Relaxed surfaces of Bi4O7 (P-1)

Miller indices refer to the conventional cell with roughly a = 6.7 Å, b = 7.0 Å, c = 7.8 Å, alpha = 72.6°, beta = 88.8°, gamma = 76.9°. A slab's termination, or an adsorbate's site, needn't be the most stable one. Unless it was free, the lattice is the bulk crystal's, which may come from another functional.

A (110) slab with H added as an adsorbate (16 Bi, 1 H and 28 O atoms, net moment 1 μB), relaxed in r2SCAN with the first 13 atoms held:
45
Lattice="7.8169 0 0 -1.9429 8.3224 0 0 0 25.1373" pbc="T T F"
Bi 6.076 2.162 6.261
O -0.208 3.349 6.857
O 4.482 3.268 6.897
Bi 2.055 7.504 7.41
O 1.909 0.464 7.72
O 0.447 6.05 7.669
O 3.592 6.034 7.686
Bi -1.51 7.166 7.654
O 6.082 0.709 7.796
O 2.104 3.367 8.661
Bi 0.199 4.189 8.694
Bi 4.017 4.248 8.661
O 6.046 5.061 8.807
O 2.016 7.967 9.468
Bi 1.902 1.203 9.688
O -0.105 2.352 9.728
O -1.63 7.783 9.652
O 4.527 2.654 9.955
Bi 5.951 0.937 10.07
O 0.533 5.149 10.495
O 3.706 5.181 10.532
Bi 6.076 6.33 11.335
Bi 2.091 6.423 11.383
O 4.358 7.428 12.019
O -0.341 7.876 12.023
Bi 4.076 3.275 12.228
O 5.378 1.611 12.37
Bi 0.315 3.141 13.101
O 1.941 4.87 13.112
O 5.695 4.413 13.207
O 2.359 2.134 13.416
O 1.823 7.597 13.813
Bi 5.85 0.124 13.961
Bi 1.873 0.152 14.015
O 0.013 1.082 14.109
O -0.553 6.528 14.648
H 2.81 3.086 14.76
O 4.12 6.448 14.935
O 0.161 3.971 14.983
Bi 1.724 5.631 15.067
Bi 5.79 5.071 15.196
O 5.249 1.561 15.521
O 3.156 3.586 15.548
O 2.344 0.563 16.015
Bi 3.698 1.897 16.76

A (110) slab with H added as an adsorbate (16 Bi, 1 H and 28 O atoms, net moment 1 μB), relaxed in r2SCAN with the first 13 atoms held:
45
Lattice="7.8169 0 0 -1.9429 8.3224 0 0 0 25.1373" pbc="T T F"
Bi 6.076 2.162 6.261
O -0.208 3.349 6.857
O 4.482 3.268 6.897
Bi 2.055 7.504 7.41
O 1.909 0.464 7.72
O 0.447 6.05 7.669
O 3.592 6.034 7.686
Bi -1.51 7.166 7.654
O 6.082 0.709 7.796
O 2.104 3.367 8.661
Bi 0.199 4.189 8.694
Bi 4.017 4.248 8.661
O 6.046 5.061 8.807
O 1.984 7.979 9.454
Bi 1.99 1.204 9.682
O -1.618 7.805 9.654
O -0.144 2.397 9.76
O 4.459 2.564 9.85
Bi 5.953 1.019 9.986
O 0.526 5.156 10.518
O 3.672 5.186 10.491
Bi 6.151 6.222 11.304
Bi 2.097 6.456 11.34
O -0.089 7.476 12.075
O 4.514 7.352 12.259
O 5.44 1.705 12.608
Bi 4.123 3.413 12.646
O 2.397 2.067 12.849
Bi 0.432 3.161 12.911
O 2.013 4.881 13.032
O 6.211 4.725 13.269
Bi 6.043 0.204 13.897
O 0.093 1.108 13.922
O 2.238 7.539 13.945
Bi 2.083 0.166 14.004
O 4.048 3.619 14.864
O 0.475 3.845 14.964
Bi 1.979 5.523 15.038
O 0.025 6.499 15.138
O 4.867 6.882 15.184
Bi 6.368 4.957 15.301
O 5.658 1.107 15.738
O 2.515 1.053 15.921
H 4.919 7.345 16.032
Bi 4.07 2.227 16.436

A (110) slab with H added as an adsorbate (16 Bi, 1 H and 28 O atoms, net moment 1 μB), relaxed in r2SCAN with the first 13 atoms held:
45
Lattice="7.8169 0 0 -1.9429 8.3224 0 0 0 25.1373" pbc="T T F"
Bi 6.076 2.162 6.261
O -0.208 3.349 6.857
O 4.482 3.268 6.897
Bi 2.055 7.504 7.41
O 1.909 0.464 7.72
O 0.447 6.05 7.669
O 3.592 6.034 7.686
Bi -1.51 7.166 7.654
O 6.082 0.709 7.796
O 2.104 3.367 8.661
Bi 0.199 4.189 8.694
Bi 4.017 4.248 8.661
O 6.046 5.061 8.807
O 1.981 7.969 9.458
O -1.629 7.8 9.646
Bi 2.004 1.213 9.69
O -0.137 2.409 9.784
O 4.444 2.57 9.864
Bi 5.962 1.026 10.01
O 0.529 5.147 10.522
O 3.67 5.191 10.489
Bi 6.134 6.263 11.282
Bi 2.088 6.471 11.313
O -0.106 7.544 12.015
O 4.527 7.527 12.082
O 5.49 1.735 12.625
Bi 4.148 3.404 12.649
O 2.439 2.103 12.765
Bi 0.391 3.267 12.895
O 1.964 4.921 13.075
O 6.414 4.716 13.317
Bi 2.107 0.231 13.943
Bi 6.107 0.172 13.887
O 0.119 1.14 13.947
O 2.24 7.597 13.864
O 4.134 3.711 14.876
O 4.619 6.682 14.88
Bi 2.103 5.709 15.02
O 0.641 3.688 15.059
O 0.053 6.561 15.103
Bi 6.138 5.264 15.295
H 0.992 2.867 15.456
O 5.605 1.068 15.692
O 2.42 1.36 15.798
Bi 4.121 2.279 16.415

A (110) slab (16 Bi and 28 O atoms), relaxed in r2SCAN with the first 13 atoms held:
44
Lattice="7.8169 0 0 -1.9429 8.3224 0 0 0 25.1373" pbc="T T F"
Bi 6.076 2.162 6.261
O -0.208 3.349 6.857
O 4.482 3.268 6.897
Bi 2.055 7.504 7.41
O 1.909 0.464 7.72
O 0.447 6.05 7.669
O 3.592 6.034 7.686
Bi -1.51 7.166 7.654
O 6.082 0.709 7.796
O 2.104 3.367 8.661
Bi 0.199 4.189 8.694
Bi 4.017 4.248 8.661
O 6.046 5.061 8.807
O 2.009 7.966 9.456
O -1.644 7.813 9.645
Bi 1.97 1.226 9.678
O -0.125 2.38 9.734
O 4.458 2.571 9.849
Bi 5.95 1.011 9.99
O 0.509 5.156 10.502
O 3.712 5.201 10.504
Bi 6.069 6.234 11.277
Bi 2.092 6.421 11.33
O 4.44 7.462 12.098
O -0.185 7.562 12.088
O 5.556 1.733 12.736
Bi 4.137 3.358 12.698
O 2.381 1.987 12.947
O 1.986 4.853 13.042
Bi 0.328 3.143 13.063
O 6.117 4.672 13.227
O 2.086 7.616 13.823
Bi 2.063 0.149 13.923
Bi 6.04 0.082 13.933
O 0.136 0.974 14.02
O 4.029 3.611 14.913
O -0.145 6.614 14.914
O 4.481 6.618 14.904
O 0.391 3.914 15.013
Bi 1.867 5.572 15.015
Bi 6.045 5.178 15.247
O 5.603 1.065 15.708
O 2.474 0.956 15.772
Bi 4.01 2.13 16.404

A (110) slab with H2O added as an adsorbate (16 Bi, 2 H and 29 O atoms), relaxed in r2SCAN with the first 13 atoms held:
47
Lattice="7.8169 0 0 -1.9429 8.3224 0 0 0 25.1373" pbc="T T F"
Bi 6.076 2.162 6.261
O -0.208 3.349 6.857
O 4.482 3.268 6.897
Bi 2.055 7.504 7.41
O 1.909 0.464 7.72
O 0.447 6.05 7.669
O 3.592 6.034 7.686
Bi -1.51 7.166 7.654
O 6.082 0.709 7.796
O 2.104 3.367 8.661
Bi 0.199 4.189 8.694
Bi 4.017 4.248 8.661
O 6.046 5.061 8.807
O 1.997 7.965 9.457
O -1.644 7.806 9.646
Bi 1.985 1.227 9.678
O -0.129 2.386 9.744
O 4.444 2.562 9.843
Bi 5.955 1.017 9.997
O 0.514 5.155 10.503
O 3.723 5.208 10.501
Bi 6.077 6.244 11.266
Bi 2.095 6.425 11.323
O -0.164 7.583 12.05
O 4.467 7.489 12.095
O 5.569 1.74 12.7
Bi 4.148 3.36 12.716
O 2.399 1.988 12.981
O 1.964 4.857 13.042
Bi 0.338 3.156 13.064
O 6.127 4.633 13.247
O 2.107 7.603 13.781
Bi 2.081 0.132 13.905
Bi 6.051 0.105 13.93
O 0.161 0.975 14.048
O 3.974 3.634 14.932
O -0.146 6.583 14.851
O 4.459 6.604 14.875
O 0.406 3.906 15.029
Bi 1.921 5.611 15.006
Bi 6.041 5.185 15.254
O 5.605 1.124 15.655
O 2.565 0.808 15.787
Bi 3.979 2.151 16.438
H 0.93 3.2 16.409
H 1.278 1.876 17.04
O 1.381 2.825 17.214

A (110) slab with H2O added as an adsorbate (16 Bi, 2 H and 29 O atoms), relaxed in r2SCAN with the first 13 atoms held:
47
Lattice="7.8169 0 0 -1.9429 8.3224 0 0 0 25.1373" pbc="T T F"
Bi 6.076 2.162 6.261
O -0.208 3.349 6.857
O 4.482 3.268 6.897
Bi 2.055 7.504 7.41
O 1.909 0.464 7.72
O 0.447 6.05 7.669
O 3.592 6.034 7.686
Bi -1.51 7.166 7.654
O 6.082 0.709 7.796
O 2.104 3.367 8.661
Bi 0.199 4.189 8.694
Bi 4.017 4.248 8.661
O 6.046 5.061 8.807
O 1.993 7.957 9.461
O -1.631 7.793 9.647
Bi 2.01 1.229 9.687
O -0.127 2.399 9.764
O 4.424 2.552 9.833
Bi 5.96 1.029 9.991
O 0.498 5.141 10.518
O 3.709 5.2 10.5
Bi 6.094 6.263 11.278
Bi 2.086 6.425 11.307
O 4.475 7.566 11.992
O -0.18 7.601 12.081
O 5.58 1.777 12.752
O 2.441 1.996 12.814
Bi 4.144 3.369 12.765
Bi 0.337 3.212 12.974
O 1.92 4.869 13.087
O 6.331 4.625 13.275
O 2.125 7.613 13.687
Bi 6.075 0.078 13.864
Bi 2.103 0.21 13.923
O 0.139 0.992 14.046
O 4.397 6.45 14.597
O 4.206 3.607 14.948
O -0.071 6.655 14.914
O 0.606 3.793 15.045
Bi 2.001 5.779 14.991
Bi 6.027 5.2 15.269
O 2.614 1.105 15.648
H 0.084 3.322 15.742
O 5.523 0.595 15.766
Bi 4.304 2.13 16.482
H 6.856 2.068 16.589
O 6.491 2.96 16.687

A (110) slab with NH3 added as an adsorbate (16 Bi, 3 H, 1 N and 28 O atoms), relaxed in r2SCAN with the first 13 atoms held:
48
Lattice="7.8169 0 0 -1.9429 8.3224 0 0 0 25.1373" pbc="T T F"
Bi 6.076 2.162 6.261
O -0.208 3.349 6.857
O 4.482 3.268 6.897
Bi 2.055 7.504 7.41
O 1.909 0.464 7.72
O 0.447 6.05 7.669
O 3.592 6.034 7.686
Bi -1.51 7.166 7.654
O 6.082 0.709 7.796
O 2.104 3.367 8.661
Bi 0.199 4.189 8.694
Bi 4.017 4.248 8.661
O 6.046 5.061 8.807
O 2.005 7.963 9.457
O -1.643 7.807 9.648
Bi 1.97 1.226 9.678
O -0.127 2.381 9.736
O 4.453 2.57 9.85
Bi 5.949 1.015 9.995
O 0.509 5.153 10.504
O 3.716 5.204 10.504
Bi 6.074 6.236 11.273
Bi 2.091 6.424 11.321
O 4.456 7.469 12.105
O -0.173 7.557 12.083
O 5.563 1.734 12.707
Bi 4.137 3.354 12.701
O 2.395 1.976 12.949
O 1.969 4.848 13.035
Bi 0.335 3.142 13.058
O 6.129 4.65 13.236
O 2.1 7.598 13.808
Bi 2.079 0.137 13.924
Bi 6.048 0.096 13.931
O 0.153 0.967 14.034
O 3.967 3.641 14.922
O -0.138 6.597 14.905
O 4.479 6.617 14.899
O 0.406 3.893 15.02
Bi 1.911 5.573 15.001
Bi 6.044 5.184 15.243
O 5.606 1.109 15.661
O 2.517 0.902 15.781
Bi 3.989 2.163 16.431
H 0.913 3.093 16.657
N 1.397 2.859 17.534
H 1.151 1.895 17.727
H 1.003 3.429 18.274

A (110) slab (16 Bi and 28 O atoms), relaxed in r2SCAN+rVV10 with the first 18 atoms held:
44
Lattice="7.7929 0 0 -1.9441 8.2726 0 0 0 25.0749" pbc="T T F"
O 1.84 7.949 10.699
O -1.535 7.802 10.894
Bi 2.063 1.093 11.038
O -0.238 2.471 11.032
O 4.415 2.506 11.098
Bi 5.985 1.006 11.244
O 3.687 5.258 11.652
O 0.505 5.119 11.781
Bi 6.121 6.195 12.47
Bi 2.079 6.437 12.605
O -0.097 7.513 13.294
O 4.513 7.374 13.422
Bi 4.16 3.353 13.831
O 2.59 1.888 14.043
O 5.729 1.853 13.977
Bi 0.288 3.266 14.037
O 1.942 4.83 14.181
O 6.36 4.683 14.376
Bi 6.057 2.135 7.51
O -0.215 3.345 8.091
O 4.45 3.21 8.155
Bi 2.036 7.49 8.645
O 0.442 6.03 8.918
O 3.561 6.003 8.895
Bi -1.522 7.152 8.88
O 1.896 0.484 8.97
O 6.078 0.696 9.054
O 2.092 3.352 9.926
Bi 0.193 4.174 9.931
Bi 3.996 4.234 9.895
O 6.018 5.042 10.026
O 2.183 7.59 15.049
Bi 2.158 0.185 15.144
O 0.259 1.008 15.149
Bi 6.149 0.125 15.179
O 4.066 3.663 16.021
O 0.456 3.876 16.105
Bi 1.929 5.48 16.195
O -0.035 6.602 16.157
O 4.639 6.629 16.179
Bi 6.164 5.142 16.43
O 5.694 1.15 16.92
O 2.566 1.014 16.984
Bi 4.087 2.224 17.565

A (110) slab (16 Bi and 28 O atoms), relaxed in r2SCAN+rVV10:
44
Lattice="7.7929 0 0 -1.9441 8.2726 0 0 0 24.8067" pbc="T T F"
Bi 2.148 6.553 7.329
O 3.943 7.436 7.919
O 0.44 7.538 7.915
Bi 4.235 3.447 8.527
O 5.847 1.983 8.749
Bi 0.093 3.087 8.722
O 2.06 5.001 8.752
O 2.692 1.981 8.86
O 6.278 4.574 9.021
O 0.288 0.905 9.693
Bi 6.087 0.123 9.754
Bi 2.293 0.177 9.782
O 2.237 7.595 10.046
O 3.952 3.919 10.563
O 0.55 3.691 10.694
O -0.081 6.67 10.847
Bi 2.17 5.35 10.891
O 4.628 6.705 10.858
Bi 6.147 5.218 11.061
O 5.813 1.216 11.498
O 2.555 1.052 11.692
Bi 0.406 2.155 12.385
Bi 4.161 2.353 12.421
O 2.012 3.456 13.115
O 6.547 3.292 13.309
Bi 4.269 7.563 13.745
O 5.787 6.076 13.949
Bi 0.453 7.43 13.916
O 2.704 6.111 13.959
O 4.017 0.817 14.113
O 0.614 0.589 14.244
O 0.385 5.186 14.761
Bi 2.274 4.331 15.024
O 4.279 3.603 15.113
Bi 6.273 4.385 15.052
O 4.137 8.206 15.786
O 1.875 2.527 15.947
Bi 4.474 1.421 16.085
O 6.513 2.525 16.057
O 0.563 7.78 16.054
Bi 0.332 1.061 16.28
O 2.182 5.243 16.891
O 6.473 5.345 16.888
Bi 0.475 6.228 17.478

A (1-10) slab (24 Bi and 42 O atoms), relaxed in r2SCAN+rVV10:
66
Lattice="7.7929 0 0 -2.2156 10.4819 0 0 0 30.1861" pbc="T T F"
O 3.786 5.944 7.64
Bi 3.651 3.977 8.022
Bi 3.827 7.712 8.813
O 5.222 3.912 9.385
O 2.179 3.99 9.447
O 2.279 7.112 10.072
O 5.28 7.105 10.174
Bi 5.964 1.427 10.292
O -0.147 5.457 10.266
O 3.815 9.519 10.463
Bi 5.749 5.217 10.945
Bi 1.766 5.282 10.992
O 4.25 0.86 11.365
O 7.595 0.88 11.571
Bi 1.759 9.154 11.714
O 6.153 3.194 11.757
O 3.786 5.065 11.814
Bi 5.287 9.27 12.04
O 1.522 3.645 12.295
O 1.482 6.552 12.647
O 6.03 6.177 12.794
Bi 3.694 2.67 12.862
Bi -0.088 2.485 13.221
O 3.369 9.214 13.168
O 0.311 9.345 13.386
Bi 3.835 6.222 14.035
O 2.205 1.73 14.158
O 5.443 1.673 14.216
Bi -0.097 6.467 14.172
O 5.562 10.401 14.223
O 4.043 4.144 14.521
O -0.341 4.356 14.707
Bi -0.263 10.364 15.093
Bi 3.633 10.364 15.093
O 2.03 5.891 15.479
O 5.439 6.103 15.665
Bi 1.786 3.78 16.014
O -0.516 8.517 16.028
O 4.039 8.574 15.97
O 1.704 10.328 15.964
Bi 5.647 4.025 16.151
O 1.378 0.902 16.8
O 6.113 1.033 17.019
Bi 1.777 7.762 16.965
Bi 5.788 7.578 17.324
O 3.452 4.07 17.392
O 0.207 3.695 17.54
O 0.167 6.602 17.891
Bi 4.195 0.977 18.147
O 5.696 5.182 18.372
O 3.329 7.054 18.43
Bi -0.07 1.094 18.473
O 1.887 9.368 18.615
O 5.232 9.387 18.821
Bi -0.077 4.965 19.194
Bi 3.733 5.03 19.241
O 5.667 0.728 19.723
O 1.836 4.79 19.921
Bi 3.518 8.82 19.894
O 4.202 3.142 20.012
O -0.59 3.135 20.114
O -0.49 6.257 20.739
O 4.26 6.335 20.801
Bi 5.655 2.535 21.373
Bi 5.831 6.27 22.164
O 5.696 4.303 22.546

A (001) slab (32 Bi and 56 O atoms), relaxed in r2SCAN+rVV10:
88
Lattice="6.9489 0 0 -3.0625 13.0943 0 0 0 29.3114" pbc="T T F"
Bi 0.9 -0.001 7.226
O -1.52 9.796 7.618
O 0.541 1.932 7.809
O 3.003 12.534 7.994
O 4.46 6.929 8.184
Bi 3.492 8.718 8.175
Bi 4.999 2.193 8.376
O 3.724 3.891 8.62
O 1.35 10.449 8.804
O -1.186 12.464 9.025
Bi 1.227 3.763 9.101
O -0.087 5.884 9.261
Bi -0.622 10.299 9.354
Bi 4.678 5.529 9.75
O 6.087 3.246 9.847
O 4.283 0.847 9.943
O 4.215 9.975 9.962
Bi 2.545 11.792 9.967
O 2.535 7.766 10.064
O 1.716 2.306 10.637
O -0.346 8.727 10.699
Bi 0.815 6.89 10.839
Bi 2.407 0.383 10.868
O 1.823 5.013 11.041
O 0.145 11.503 11.074
O -2.394 12.921 11.819
O -0.85 6.425 12.007
Bi 3.952 8.687 11.952
Bi 5.645 2.202 12.065
O 4.346 3.847 12.193
O 2.699 10.383 12.22
O 3.411 1.068 12.574
O 1.723 7.705 12.623
Bi 2.21 3.63 12.719
Bi 0.633 10.011 12.902
O -0.161 3.658 13.301
O -1.753 10.138 13.321
Bi 5.434 5.315 13.706
Bi 3.994 11.864 13.678
O 2.639 5.227 14.175
O 5.445 1.32 14.3
O 1.142 11.716 14.275
O 3.858 7.838 14.405
Bi 3.526 0.591 14.648
Bi 1.94 7.108 14.663
O -1.454 12.955 14.907
O 0.021 6.379 15.011
O 1.261 9.077 15.036
O 2.827 2.472 15.136
Bi 0.032 2.384 15.606
Bi -1.591 8.93 15.634
O 5.628 4.041 16.01
O 4.157 10.655 15.991
Bi 1.771 10.782 16.409
Bi 3.256 4.069 16.592
O 2.055 6.631 16.737
O 0.681 13.088 16.688
O 1.12 3.852 17.119
O -0.295 10.41 17.091
Bi -0.179 5.497 17.247
O 6.316 1.274 17.304
Bi -1.549 12.107 17.359
O 4.798 7.873 17.493
O 2.258 9.291 18.238
O 3.643 2.686 18.27
Bi 3.059 7.316 18.443
Bi 4.651 0.809 18.472
O 2.749 12.066 18.613
O 3.75 5.393 18.675
O -0.132 13.028 19.247
Bi -0.141 9.002 19.344
O -1.811 10.819 19.349
O 1.183 6.852 19.368
O -0.62 4.453 19.464
Bi 0.789 2.17 19.561
Bi 3.026 10.494 19.958
O 5.553 1.815 20.051
Bi 4.239 3.936 20.211
O 3.59 8.33 20.287
O 1.054 10.344 20.507
O 1.742 3.808 20.692
Bi 0.467 5.506 20.935
O 1.006 0.77 21.127
Bi -1.089 12.076 21.137
O -0.599 8.259 21.317
O 4.925 5.767 21.502
O 3.924 10.997 21.693
Bi 4.566 7.7 22.085

A (-112) slab (32 Bi and 56 O atoms), relaxed in r2SCAN+rVV10 with the first 38 atoms held:
88
Lattice="10.1314 0 0 -1.4005 10.6215 0 0 0 26.1915" pbc="T T F"
O 6.095 0.647 10.643
O 9.176 1.803 11.003
O 7.095 9.408 11.017
O 0.148 6.233 11.115
Bi 7.192 2.701 11.388
Bi 0 0 11.526
Bi 0.683 4.174 11.519
Bi 4.365 5.311 11.526
Bi 8.048 6.448 11.533
Bi 4.992 9.27 11.482
Bi 3.739 1.352 11.57
Bi 1.539 7.921 11.664
O 8.583 4.388 11.937
O 1.636 1.213 12.035
O -0.446 8.819 12.049
O 2.636 9.975 12.409
O 2.552 5.6 12.613
O 5.536 6.686 12.614
O 5.021 3.742 12.683
O 7.226 2.085 13.509
O 9.695 0.227 13.579
O 5.311 9.762 13.578
O 8.211 6.474 13.782
O 1.161 7.63 14.143
O 0.48 4.614 14.157
O 3.665 1.439 14.255
Bi -0.823 8.528 14.527
Bi 8.508 4.475 14.621
Bi 7.882 0.516 14.665
Bi 1.433 1.653 14.673
Bi 2.116 5.827 14.665
Bi 5.855 7.179 14.709
Bi 2.799 10.001 14.658
Bi 5.056 3.126 14.804
O 0.567 10.215 15.076
O 3.071 4.024 15.188
O 3.752 7.04 15.174
O 6.153 5.18 15.549
O -0.337 8.586 7.404
O 2.743 9.781 7.401
O 1.463 1.21 7.459
O 5.881 6.807 7.862
O 8.075 0.314 8.041
O 4.916 4.002 7.965
O 2.301 5.675 7.983
Bi 3.799 7.403 8.165
Bi 0.863 10.111 8.198
Bi 2.752 3.67 8.401
Bi 0.225 6.676 8.419
Bi 5.661 0.521 8.453
Bi 6.618 4.958 8.508
Bi 9.606 1.924 8.566
Bi 7.231 9.031 8.659
O 7.664 3.202 8.792
O 4.986 9.164 8.989
O 8.246 6.176 9.093
O 0.662 3.759 9.37
O 1.248 8.31 9.478
O -1.006 10.473 9.487
O 3.509 0.607 9.557
O 3.771 6.896 10.28
O 3.205 3.9 10.495
O 6.209 5.057 10.539
O 6.039 0.77 15.653
O 9.042 1.927 15.697
O 7.076 9.553 15.912
O 8.738 5.22 16.634
O 1.722 5.976 16.705
O -0.532 8.138 16.714
O 1.454 2.068 16.821
O 2.601 10.273 17.099
O 5.861 7.285 17.202
O 4.583 2.625 17.399
Bi 3.616 7.418 17.533
Bi 2.641 3.903 17.625
Bi 5.629 0.869 17.683
Bi 6.586 5.306 17.739
Bi 9.496 2.157 17.791
Bi 0.49 9.773 17.773
Bi -0.147 6.338 17.994
Bi 7.048 9.046 18.027
O 9.946 0.152 18.209
O 7.331 1.825 18.227
O 4.173 5.513 18.151
O 4.966 9.641 18.329
O 0.653 4.617 18.732
O 8.104 6.667 18.791
O 1.052 7.862 18.787

A (001) slab (16 Bi and 28 O atoms), relaxed in r2SCAN+rVV10 with the first 17 atoms held:
44
Lattice="6.7238 0 0 1.5825 6.7663 0 0 0 29.1205" pbc="T T F"
Bi 5.841 5.934 12.111
O 0.385 0.513 12.175
O 3.905 4.967 12.189
O 6.313 3.503 12.882
Bi 3.685 2.876 13.002
O 3.142 0.545 13.503
Bi 2.752 6.535 14.043
O 2.237 3.679 14.465
O 6.821 5.626 14.656
Bi 6.96 3.538 14.914
O 0.375 1.45 15.173
O 4.958 3.397 15.364
Bi 4.444 0.541 15.786
O 4.054 6.531 16.326
Bi 3.511 4.2 16.827
O 0.883 3.573 16.947
O 3.291 2.108 17.64
Bi 6.349 0.735 7.524
O 7.736 5.108 7.617
O 5.518 2.723 7.814
O 4.431 0.212 8.207
Bi 5.917 4.694 8.377
O 3.926 4.753 8.742
O 0.633 1.059 9.376
Bi 3.414 1.859 9.355
O 6.583 4.294 10.283
Bi 2.784 5.692 10.395
O 2.978 0.084 10.507
O 4.885 1.91 10.894
Bi 6.904 2.358 11.183
O 2.194 2.892 11.221
O 6.883 6.505 17.552
Bi 1.346 1.157 17.753
O 5.002 4.109 18.44
Bi 7.004 4.695 18.706
O 2.331 5.166 18.821
O 2.692 0.234 19.167
Bi 4.506 1.328 19.442
O 0.665 2.736 19.586
O 6.329 5.79 20.318
Bi 3.86 5.376 20.432
O 3.427 2.433 20.933
O 1.238 0.213 21.48
Bi 1.461 2.233 21.525

A (110) slab (24 Bi and 42 O atoms), relaxed in r2SCAN+rVV10 with the first 28 atoms held:
66
Lattice="7.7929 0 0 -1.9441 8.2726 0 0 0 30.3153" pbc="T T F"
O 3.687 5.258 11.652
O 0.505 5.119 11.781
Bi 6.121 6.195 12.47
Bi 2.079 6.437 12.605
O -0.097 7.513 13.294
O 4.513 7.374 13.422
Bi 4.16 3.353 13.831
O 2.59 1.888 14.043
O 5.729 1.853 13.977
Bi 0.288 3.266 14.037
O 1.942 4.83 14.181
O 6.36 4.683 14.376
O 2.207 7.587 15.049
Bi 2.216 0.149 15.158
Bi 6.112 0.149 15.158
O 0.28 0.983 15.267
O 3.92 3.887 15.939
O 0.545 3.74 16.134
Bi 2.199 5.304 16.278
O -0.102 6.682 16.272
O 4.551 6.717 16.338
Bi 6.12 5.217 16.484
O 5.767 1.196 16.893
O 2.585 1.057 17.021
Bi 0.408 2.133 17.711
Bi 4.159 2.375 17.845
O 1.982 3.451 18.534
O 6.593 3.312 18.663
Bi 6.088 2.17 7.473
O 4.475 3.219 8.141
O -0.193 3.385 8.076
Bi 2.099 7.479 8.605
Bi -1.531 7.119 8.846
O 1.896 0.474 8.873
O 3.654 6.018 8.856
O 6.118 0.721 8.998
O 0.491 6.045 8.953
O 2.129 3.367 9.855
Bi 0.215 4.188 9.926
Bi 4.04 4.259 9.882
O 6.049 5.041 10.011
O 2.013 7.987 10.629
Bi 2.022 1.204 10.846
O -1.62 7.787 10.836
O -0.129 2.41 10.979
O 4.495 2.585 11.083
Bi 5.964 1.009 11.199
Bi 4.316 7.561 19.117
O 5.785 5.985 19.232
O 2.616 6.16 19.337
O 4.107 0.783 19.48
Bi 0.465 7.366 19.469
O 0.474 0.583 19.687
O 4.231 3.529 20.304
Bi 6.24 4.311 20.433
Bi 2.272 4.382 20.389
O 0.358 5.203 20.461
O 4.162 7.85 21.317
O 1.997 2.525 21.362
O 0.591 8.096 21.442
Bi 4.018 1.451 21.469
O 6.626 2.552 21.459
Bi 0.388 1.091 21.71
O 2.68 5.185 22.239
O 5.805 5.351 22.174
Bi 4.192 6.4 22.842
